Relaxed structures from a DFT study of the Ga vacancy at the threading screw (c-type) dislocation in GaN (P63mc)

They can include metastable forms and reference structures, such as a clean host or a free molecule. Learned potentials proposed many of the starting structures, and made any amorphous part.

The defect in the dipole's cell (Ga335N336, charge +1), relaxed in r2SCAN:
671
Lattice="17.5781 -19.2567 2.5678 20.6375 19.2567 -2.5087 0 0 10.3674" pbc="T T T"
N 15.35 13.324 -1.362
N 16.951 10.547 -1.327
N 23.305 10.561 -1.319
N 24.889 13.326 -1.304
N 20.129 10.555 -1.245
N 18.529 13.32 -1.178
N 21.711 13.324 -1.164
N 23.286 16.091 -0.994
Ga 13.75 8.694 -0.902
Ga 26.516 8.722 -0.922
N 20.104 16.083 -0.94
Ga 15.333 11.463 -0.782
Ga 15.347 5.948 -0.654
Ga 24.924 5.978 -0.72
Ga 16.936 8.708 -0.678
Ga 23.326 8.724 -0.688
Ga 24.921 11.472 -0.75
Ga 20.133 8.716 -0.604
Ga 18.528 11.461 -0.613
Ga 21.726 11.468 -0.604
Ga 16.92 14.209 -0.553
Ga 18.543 5.963 -0.512
Ga 21.738 5.969 -0.53
Ga 20.12 14.21 -0.455
Ga 23.317 14.218 -0.516
Ga 23.355 3.221 -0.369
N 4.249 3.24 -0.251
Ga 16.961 3.211 -0.327
Ga 20.157 3.219 -0.283
Ga 18.511 16.948 -0.226
Ga 21.702 16.961 -0.224
Ga 12.203 0.459 0.019
Ga 15.395 0.465 -0.008
Ga 18.592 0.469 0.005
Ga 21.797 0.477 0.014
Ga 25.016 0.481 0.027
N 32.796 3.197 -0.006
N 7.497 3.229 0.06
N 9.267 0.385 0.232
Ga 2.635 2.287 0.23
Ga 23.392 -2.267 0.429
Ga 5.83 2.285 0.352
Ga 34.454 2.268 0.379
N 31.208 5.937 0.438
Ga 13.827 -2.285 0.478
N 9.054 5.951 0.51
N 28.208 -3.314 0.551
Ga 31.238 2.191 0.617
N 29.559 3.129 0.601
Ga 26.574 -2.362 0.742
N 10.619 8.708 0.713
N 29.649 8.719 0.702
N 29.787 -5.974 0.849
Ga 24.969 -5.037 0.827
N 8.947 -3.148 0.766
N 10.742 3.214 0.811
Ga 32.859 5.015 0.814
N 7.425 -5.928 0.903
Ga 12.24 -5.025 0.898
Ga 10.633 -2.246 0.931
Ga 9.054 2.383 0.873
Ga 7.395 5.03 0.877
N 28.057 5.944 0.864
N 29.031 -0.392 1.018
N 12.223 5.947 0.98
N 26.483 8.722 1.034
Ga 10.645 -7.773 1.122
Ga 26.553 -7.81 1.11
N 27.668 0.11 1.129
N 13.789 8.706 1.054
N 31.312 -3.131 1.207
N 26.458 3.162 1.246
N 24.901 5.949 1.237
Ga 8.985 7.777 1.163
N 15.373 11.468 1.174
N 24.894 11.492 1.206
Ga 28.128 -5.086 1.257
Ga 9.059 -4.988 1.349
N 5.81 -3.166 1.307
Ga 29.682 4.976 1.253
N 15.372 5.925 1.303
N 16.956 8.701 1.277
N 20.133 8.71 1.35
N 23.31 8.719 1.267
N 18.542 11.471 1.341
N 21.718 11.48 1.35
N 13.803 3.138 1.441
Ga 10.584 5.023 1.397
N 18.55 5.938 1.443
N 21.727 5.948 1.424
N 16.957 14.232 1.402
N 23.301 14.25 1.439
Ga 7.472 -7.775 1.475
Ga 29.737 -7.809 1.476
N 34.493 -3.163 1.546
Ga 29.593 -2.251 1.518
Ga 28.029 2.097 1.501
Ga 12.162 7.787 1.55
Ga 28.109 7.784 1.499
N 20.125 14.237 1.499
N 16.975 3.167 1.631
N 23.319 3.182 1.586
Ga 31.295 -5.021 1.719
N 7.164 -0.373 1.658
N 20.153 3.179 1.673
Ga 26.528 5.028 1.74
Ga 13.749 10.54 1.669
Ga 26.519 10.557 1.69
N 18.53 16.994 1.729
N 21.704 17 1.731
Ga 5.872 -5.034 1.772
N 4.166 -0.393 1.802
Ga 15.344 7.785 1.848
Ga 24.928 7.801 1.813
Ga 7.395 -2.256 1.88
N 1.028 -0.412 1.853
N 32.91 -0.389 1.885
N 36.088 -0.42 1.925
N 15.417 0.394 1.948
Ga 13.752 5.027 1.873
Ga 16.937 10.539 1.902
Ga 23.329 10.556 1.911
Ga 15.343 13.28 1.867
Ga 24.924 13.314 1.923
N 12.253 0.289 1.975
N 18.591 0.417 1.962
N 21.768 0.42 1.971
N 24.914 0.407 1.976
Ga 23.334 5.06 2.05
Ga 18.539 7.796 1.995
Ga 21.734 7.805 1.984
Ga 20.133 10.548 1.985
Ga 12.232 2.218 2.055
Ga 16.95 5.043 2.097
Ga 18.531 13.289 2.051
Ga 21.727 13.3 2.065
N 18.609 -16.024 2.25
Ga 4.247 -2.283 2.182
Ga 32.874 -2.308 2.185
Ga 24.915 2.317 2.238
N 2.621 2.35 2.187
Ga 20.143 5.053 2.152
Ga 23.319 16.054 2.233
N 15.393 -16.032 2.302
N 17.017 -2.338 2.281
N 20.209 -2.327 2.276
Ga 8.807 0.34 2.307
Ga 15.383 2.287 2.318
N 34.449 2.336 2.344
N 5.807 2.379 2.302
Ga 20.122 16.039 2.287
N 13.836 -2.363 2.43
N 23.411 -2.325 2.388
Ga 18.563 2.3 2.395
Ga 21.745 2.309 2.386
N 17 -13.291 2.497
N 20.212 -13.285 2.511
N 18.612 -5.071 2.492
N 13.784 -13.298 2.637
N 18.607 -10.549 2.606
N 17.008 -7.814 2.629
N 20.212 -7.807 2.626
N 15.416 -5.083 2.581
N 21.811 -5.064 2.556
Ga 2.609 0.461 2.588
Ga 5.721 0.472 2.581
N 31.247 2.374 2.613
N 23.427 -13.289 2.696
N 15.399 -10.556 2.674
N 21.816 -10.546 2.691
N 26.623 -2.381 2.686
Ga 17.006 -0.454 2.701
Ga 20.176 -0.444 2.709
Ga 34.554 0.444 2.7
Ga 37.678 0.453 2.67
Ga 17.017 -16.973 2.8
N 13.806 -7.822 2.784
N 23.412 -7.801 2.775
N 25.003 -5.056 2.786
Ga 13.848 -0.461 2.751
Ga 26.425 -0.487 2.776
Ga 23.33 -0.431 2.76
N 8.966 2.269 2.829
N 7.423 5.061 2.831
N 32.844 5.084 2.772
N 12.189 -10.551 2.889
N 25.017 -10.548 2.931
N 12.228 -5.095 2.85
N 10.677 -2.424 2.891
Ga 31.677 0.609 2.883
Ga 18.612 -3.202 2.986
Ga 21.793 -3.194 3.04
Ga 4.206 3.213 2.975
Ga 15.415 -14.225 3.115
Ga 18.608 -14.22 3.057
Ga 21.795 -14.221 3.148
N 10.603 -7.778 3.079
N 26.602 -7.79 3.068
Ga 15.442 -3.212 3.066
Ga 10.719 -0.538 3.104
N 9.031 7.771 3.121
Ga 17.014 -11.471 3.231
Ga 20.201 -11.466 3.242
Ga 17.024 -5.962 3.205
Ga 20.203 -5.953 3.195
N 28.2 -5.031 3.219
Ga 32.896 3.232 3.205
N 29.63 4.995 3.209
Ga 15.426 -8.722 3.334
Ga 18.611 -8.713 3.259
Ga 21.793 -8.71 3.336
Ga 23.38 -5.951 3.342
N 9.005 -4.996 3.31
Ga 24.972 -3.191 3.267
Ga 7.381 3.178 3.272
Ga 13.821 -11.472 3.37
Ga 23.384 -11.469 3.411
N 7.428 -7.761 3.433
N 29.78 -7.787 3.433
Ga 13.848 -5.979 3.376
Ga 12.3 -3.244 3.357
N 10.628 4.973 3.359
N 29.875 -2.329 3.472
N 27.963 2.11 3.542
N 12.202 7.758 3.508
N 28.066 7.777 3.457
Ga 10.637 -11.486 3.649
Ga 12.231 -8.713 3.553
Ga 24.972 -8.713 3.561
N 13.779 10.542 3.625
N 26.483 10.556 3.646
Ga 10.65 -5.939 3.712
Ga 26.551 -5.949 3.656
N 5.838 -4.984 3.73
N 31.379 -5.035 3.676
Ga 29.591 3.145 3.727
N 26.47 5.009 3.698
Ga 8.98 5.925 3.734
Ga 31.27 5.931 3.66
Ga 28.156 -3.192 3.786
N 7.425 -2.175 3.84
N 13.796 4.989 3.831
N 15.371 7.771 3.803
N 24.895 7.789 3.768
N 15.348 13.33 3.821
Ga 9.057 -8.704 3.876
Ga 28.146 -8.715 3.896
N 18.545 7.787 3.949
N 21.719 7.795 3.938
Ga 10.57 8.701 3.94
Ga 29.694 8.71 3.928
N 16.948 10.551 3.856
N 20.127 10.557 3.939
N 23.306 10.559 3.865
N 24.889 13.325 3.88
Ga 9.077 -3.17 3.97
N 12.245 2.177 4
Ga 10.569 3.137 4.003
N 23.303 5.033 4.005
N 18.527 13.323 4.006
N 21.71 13.325 4.02
Ga 29.732 -5.965 4.077
Ga 7.473 -5.936 4.129
N 32.957 -2.262 4.143
N 4.249 -2.235 4.138
N 16.966 5.015 4.052
N 20.138 5.028 4.106
Ga 28.105 5.951 4.097
N 24.862 2.265 4.189
Ga 12.154 5.933 4.207
N 20.1 16.087 4.244
N 23.284 16.092 4.19
N 15.386 2.247 4.272
N 18.562 2.265 4.35
N 21.73 2.273 4.341
Ga 13.745 8.704 4.281
Ga 26.519 8.717 4.261
Ga 31.335 -3.258 4.434
Ga 29.843 -0.695 4.401
Ga 26.518 3.208 4.432
Ga 15.331 11.469 4.403
Ga 24.921 11.471 4.434
Ga 5.893 -3.18 4.531
N 2.645 0.5 4.541
N 5.849 0.534 4.513
Ga 15.343 5.952 4.53
Ga 24.927 5.97 4.46
Ga 16.934 8.711 4.506
Ga 23.329 8.721 4.495
N 37.677 0.492 4.624
Ga 20.131 8.719 4.58
Ga 18.526 11.464 4.572
Ga 21.726 11.468 4.579
Ga 16.919 14.215 4.634
N 13.781 -0.509 4.708
N 16.985 -0.49 4.657
N 20.17 -0.48 4.665
N 23.333 -0.47 4.717
N 26.423 -0.461 4.721
N 31.369 0.407 4.737
N 34.508 0.482 4.654
Ga 13.746 3.199 4.663
Ga 18.539 5.967 4.671
Ga 21.733 5.977 4.654
Ga 20.119 14.212 4.729
Ga 23.316 14.218 4.668
N 17.008 -16.919 4.758
Ga 34.511 -3.235 4.768
Ga 28.013 0.542 4.836
Ga 23.328 3.245 4.815
N 18.604 -3.225 4.941
Ga 7.509 -0.405 4.897
N 4.251 3.241 4.933
Ga 16.955 3.214 4.857
Ga 20.145 3.227 4.9
N 18.605 -14.174 5.012
N 15.395 -3.233 5.022
N 21.811 -3.218 4.995
Ga 4.261 -0.452 5.036
Ga 18.506 16.956 4.959
Ga 21.699 16.962 4.961
N 15.404 -14.18 5.071
N 21.803 -14.166 5.102
N 20.216 -5.96 5.15
Ga 1.064 -0.464 5.085
N 10.468 -0.408 5.085
N 17.006 -11.441 5.185
N 20.21 -11.436 5.196
N 18.611 -8.702 5.212
N 17.007 -5.966 5.159
N 25.031 -3.189 5.228
Ga 32.97 -0.539 5.166
Ga 36.107 -0.478 5.164
Ga 12.201 0.46 5.204
Ga 15.388 0.467 5.177
Ga 18.573 0.472 5.192
Ga 21.743 0.49 5.213
Ga 24.894 0.532 5.192
N 7.498 3.23 5.244
N 32.824 3.223 5.161
N 13.802 -11.443 5.325
N 15.404 -8.705 5.288
N 21.818 -8.699 5.29
N 13.795 -5.966 5.332
N 23.424 -5.952 5.299
N 12.168 -3.208 5.321
N 23.412 -11.446 5.366
N 9.266 0.385 5.417
Ga 2.637 2.288 5.415
Ga 15.429 -16.052 5.529
Ga 18.608 -16.048 5.477
N 12.194 -8.708 5.509
N 25.016 -8.711 5.517
Ga 17.007 -2.284 5.51
Ga 20.193 -2.275 5.503
Ga 5.831 2.285 5.536
N 10.6 -11.477 5.607
N 26.614 -5.942 5.61
Ga 23.373 -2.255 5.608
Ga 34.468 2.273 5.572
N 31.224 5.954 5.619
Ga 17.014 -13.299 5.726
Ga 20.197 -13.294 5.74
N 10.588 -5.939 5.671
Ga 18.609 -5.034 5.722
Ga 13.825 -2.285 5.662
N 29.549 3.197 5.692
N 9.054 5.953 5.694
Ga 18.607 -10.543 5.836
N 9.015 -8.707 5.832
Ga 15.423 -5.04 5.811
Ga 21.794 -5.025 5.787
N 28.224 -3.109 5.761
Ga 31.255 2.34 5.842
Ga 13.833 -13.295 5.861
Ga 23.379 -13.301 5.922
Ga 15.422 -10.545 5.903
Ga 21.794 -10.54 5.921
N 28.193 -8.719 5.852
Ga 17.016 -7.791 5.859
Ga 20.203 -7.786 5.856
N 8.946 -3.149 5.95
Ga 26.541 -2.162 5.916
N 10.618 8.712 5.896
N 29.65 8.725 5.885
Ga 13.827 -7.795 6.014
Ga 23.389 -7.781 6.006
N 29.773 -5.933 6.031
Ga 24.975 -5.003 6.015
N 10.742 3.215 5.994
Ga 32.876 5.038 6.013
Ga 12.229 -10.551 6.114
N 7.425 -5.93 6.086
Ga 12.239 -5.026 6.082
Ga 10.632 -2.247 6.115
Ga 9.054 2.383 6.057
Ga 7.396 5.03 6.061
N 28.057 5.961 6.052
Ga 24.978 -10.552 6.158
N 12.223 5.949 6.163
N 13.788 8.709 6.236
N 26.48 8.728 6.217
Ga 10.644 -7.776 6.305
Ga 26.562 -7.779 6.294
Ga 8.985 7.779 6.346
Ga 28.135 -4.98 6.415
N 31.308 -3.112 6.395
N 26.475 3.183 6.387
Ga 29.697 5.017 6.432
N 24.894 5.958 6.414
N 23.308 8.721 6.449
N 15.371 11.471 6.358
N 24.892 11.494 6.389
Ga 9.058 -4.989 6.532
N 5.809 -3.167 6.49
N 15.372 5.926 6.487
N 16.956 8.702 6.461
N 20.132 8.711 6.534
N 18.54 11.473 6.525
N 21.716 11.482 6.533
N 13.805 3.138 6.624
Ga 10.584 5.023 6.58
N 18.551 5.938 6.627
N 21.729 5.947 6.609
N 16.954 14.239 6.587
N 23.299 14.251 6.623
Ga 7.472 -7.777 6.659
Ga 29.728 -7.781 6.659
N 34.49 -3.157 6.728
Ga 12.162 7.788 6.733
Ga 28.108 7.797 6.686
N 20.123 14.239 6.682
N 7.163 -0.373 6.841
N 28.227 0.424 6.848
N 16.978 3.166 6.815
N 23.338 3.18 6.774
Ga 31.296 -5.012 6.905
Ga 29.688 -2.163 6.901
Ga 28.122 2.379 6.931
N 20.161 3.177 6.857
Ga 26.518 5.05 6.923
Ga 13.747 10.544 6.85
Ga 26.517 10.561 6.874
N 18.527 16.994 6.913
N 21.702 17 6.915
Ga 5.872 -5.035 6.955
N 1.02 -0.411 7.039
N 4.163 -0.393 6.987
Ga 15.343 7.786 7.031
Ga 24.925 7.808 6.998
Ga 15.338 13.286 7.049
Ga 7.394 -2.256 7.064
N 32.863 -0.373 7.106
N 36.059 -0.41 7.119
N 15.421 0.394 7.133
N 18.604 0.417 7.149
Ga 13.753 5.028 7.057
Ga 16.936 10.54 7.086
Ga 23.328 10.558 7.094
Ga 24.923 13.315 7.107
N 12.255 0.289 7.159
N 21.804 0.423 7.17
N 25.042 0.414 7.176
Ga 12.234 2.218 7.24
Ga 23.338 5.06 7.239
Ga 18.539 7.796 7.179
Ga 21.734 7.805 7.169
Ga 20.132 10.549 7.168
Ga 18.528 13.292 7.234
Ga 21.725 13.301 7.248
Ga 16.95 5.043 7.281
Ga 20.145 5.052 7.337
N 18.613 -16.022 7.433
Ga 4.246 -2.283 7.366
Ga 32.881 -2.294 7.389
N 29.438 -0.211 7.385
N 2.619 2.35 7.371
Ga 24.951 2.326 7.425
Ga 23.317 16.055 7.416
N 15.401 -16.029 7.485
N 17.019 -2.337 7.465
N 20.214 -2.323 7.459
Ga 8.806 0.339 7.49
Ga 15.385 2.287 7.502
N 34.443 2.343 7.528
N 5.806 2.378 7.485
Ga 20.119 16.041 7.47
N 13.837 -2.363 7.614
N 23.415 -2.309 7.562
Ga 18.57 2.3 7.58
Ga 21.759 2.311 7.575
N 17.004 -13.288 7.68
N 20.215 -13.282 7.695
N 18.615 -5.068 7.676
N 21.816 -5.053 7.741
N 13.794 -13.289 7.818
N 18.61 -10.546 7.789
N 17.011 -7.812 7.812
N 20.215 -7.802 7.809
N 15.418 -5.081 7.765
Ga 2.603 0.46 7.772
Ga 5.719 0.471 7.764
N 31.233 2.435 7.788
N 23.427 -13.287 7.88
N 15.403 -10.552 7.857
N 21.818 -10.54 7.876
N 26.642 -2.157 7.944
Ga 13.85 -0.461 7.935
Ga 17.014 -0.453 7.886
Ga 20.201 -0.442 7.895
Ga 23.417 -0.417 7.932
Ga 34.484 0.452 7.893
Ga 37.659 0.454 7.855
Ga 31.323 0.555 7.89
Ga 17.023 -16.971 7.986
N 13.809 -7.819 7.967
N 23.418 -7.785 7.96
N 12.229 -5.094 8.034
N 25.021 -5.008 7.968
Ga 26.753 -0.214 8.034
N 8.967 2.267 8.012
N 7.423 5.058 8.014
N 32.851 5.08 7.966
N 12.194 -10.544 8.071
N 25.017 -10.545 8.114
N 10.677 -2.424 8.075
Ga 18.611 -14.218 8.241
N 26.599 -7.785 8.248
Ga 15.444 -3.211 8.249
Ga 18.617 -3.199 8.169
Ga 21.804 -3.181 8.223
Ga 4.205 3.211 8.159
Ga 15.421 -14.221 8.301
Ga 21.796 -14.22 8.332
N 10.604 -7.776 8.263
Ga 10.72 -0.538 8.287
N 9.03 7.765 8.304
Ga 17.017 -11.468 8.415
Ga 20.203 -11.463 8.426
Ga 18.613 -8.71 8.442
Ga 17.026 -5.96 8.388
Ga 20.208 -5.948 8.378
N 28.187 -5.023 8.367
Ga 25.002 -3.121 8.424
Ga 32.876 3.208 8.401
N 29.645 5.035 8.397
Ga 15.428 -8.719 8.518
Ga 21.798 -8.701 8.518
Ga 23.394 -5.927 8.521
N 9.005 -4.995 8.494
Ga 12.301 -3.243 8.541
Ga 7.381 3.176 8.456
N 10.629 4.97 8.542
Ga 13.826 -11.464 8.555
Ga 23.385 -11.467 8.594
N 7.427 -7.758 8.617
N 29.775 -7.777 8.615
Ga 13.85 -5.976 8.559
N 28.064 7.79 8.642
Ga 12.234 -8.708 8.736
Ga 24.972 -8.71 8.742
N 12.204 7.752 8.691
Ga 10.643 -11.471 8.833
Ga 26.551 -5.943 8.83
N 29.844 -2.322 8.845
N 27.988 2.305 8.811
Ga 31.282 5.947 8.845
N 13.788 10.527 8.806
N 26.482 10.56 8.83
Ga 10.651 -5.937 8.895
N 5.838 -4.983 8.914
N 31.375 -5.027 8.857
N 26.45 5.036 8.878
Ga 8.98 5.921 8.918
Ga 28.151 -3.211 8.982
N 7.425 -2.175 9.024
Ga 29.614 3.204 9.005
N 13.799 4.986 9.014
N 15.375 7.765 8.987
N 24.889 7.798 8.953
Ga 9.057 -8.7 9.06
Ga 28.144 -8.71 9.078
N 18.547 7.783 9.132
N 21.721 7.79 9.122
Ga 10.57 8.691 9.123
Ga 29.696 8.715 9.113
Ga 9.077 -3.169 9.154
N 12.247 2.175 9.185
Ga 10.57 3.135 9.187
N 16.969 5.011 9.236
N 23.309 5.02 9.192
Ga 29.727 -5.952 9.258
Ga 7.473 -5.934 9.313
N 32.952 -2.256 9.334
N 4.248 -2.235 9.322
N 20.141 5.022 9.29
Ga 28.099 5.959 9.273
N 24.905 2.235 9.385
Ga 12.156 5.928 9.391
Ga 29.587 -0.498 9.541
N 15.39 2.246 9.456
N 18.57 2.262 9.534
N 21.747 2.265 9.527
Ga 31.331 -3.249 9.641
Ga 26.544 3.227 9.644
Ga 5.893 -3.179 9.715
N 2.641 0.5 9.724
N 5.848 0.533 9.697
N 16.997 -0.489 9.841
N 20.203 -0.48 9.85
N 31.273 0.456 9.848
N 34.474 0.48 9.844
N 37.664 0.49 9.808
Ga 13.748 3.197 9.847
N 17.005 -16.918 9.942
N 13.786 -0.509 9.892
N 23.429 -0.484 9.888
Ga 34.504 -3.224 9.956
N 18.61 -3.223 10.125
Ga 7.509 -0.405 10.08
N 18.605 -14.175 10.195
N 15.398 -3.231 10.206
N 21.821 -3.215 10.181
Ga 4.258 -0.451 10.219
N 15.406 -14.18 10.255
N 21.801 -14.168 10.285
N 17.008 -5.965 10.342
N 20.216 -5.96 10.333
Ga 1.056 -0.463 10.265
Ga 32.865 -0.492 10.267
Ga 36.082 -0.476 10.334
N 10.469 -0.408 10.268
N 17.006 -11.441 10.369
N 20.209 -11.437 10.379
N 18.611 -8.701 10.396
N 25.021 -3.225 10.384
N 26.813 -0.461 10.36
N 23.409 -11.452 10.548
N 13.804 -11.442 10.509
N 15.405 -8.704 10.472
N 21.814 -8.703 10.472
N 13.796 -5.964 10.515
N 23.418 -5.964 10.477
N 12.169 -3.207 10.505
Ga 15.422 -16.055 10.712
Ga 18.606 -16.049 10.661
N 12.197 -8.703 10.693
N 25.007 -8.727 10.698
Ga 17.011 -2.283 10.694
Ga 20.202 -2.276 10.687
N 10.607 -11.463 10.79
N 26.599 -5.99 10.79
Ga 17.014 -13.3 10.909
Ga 20.196 -13.295 10.923
N 10.588 -5.937 10.855
Ga 18.61 -5.033 10.905
Ga 13.834 -13.297 11.048
Ga 18.607 -10.543 11.019
N 9.016 -8.703 11.016
N 28.194 -8.733 11.036
Ga 17.017 -7.79 11.043
Ga 20.202 -7.786 11.039
Ga 15.425 -5.038 10.995
Ga 21.795 -5.027 10.968
Ga 23.377 -13.306 11.106
Ga 15.423 -10.545 11.087
Ga 21.792 -10.544 11.104
Ga 13.829 -7.792 11.198
Ga 23.385 -7.791 11.187
Ga 24.974 -10.563 11.342
Ga 12.234 -10.545 11.299
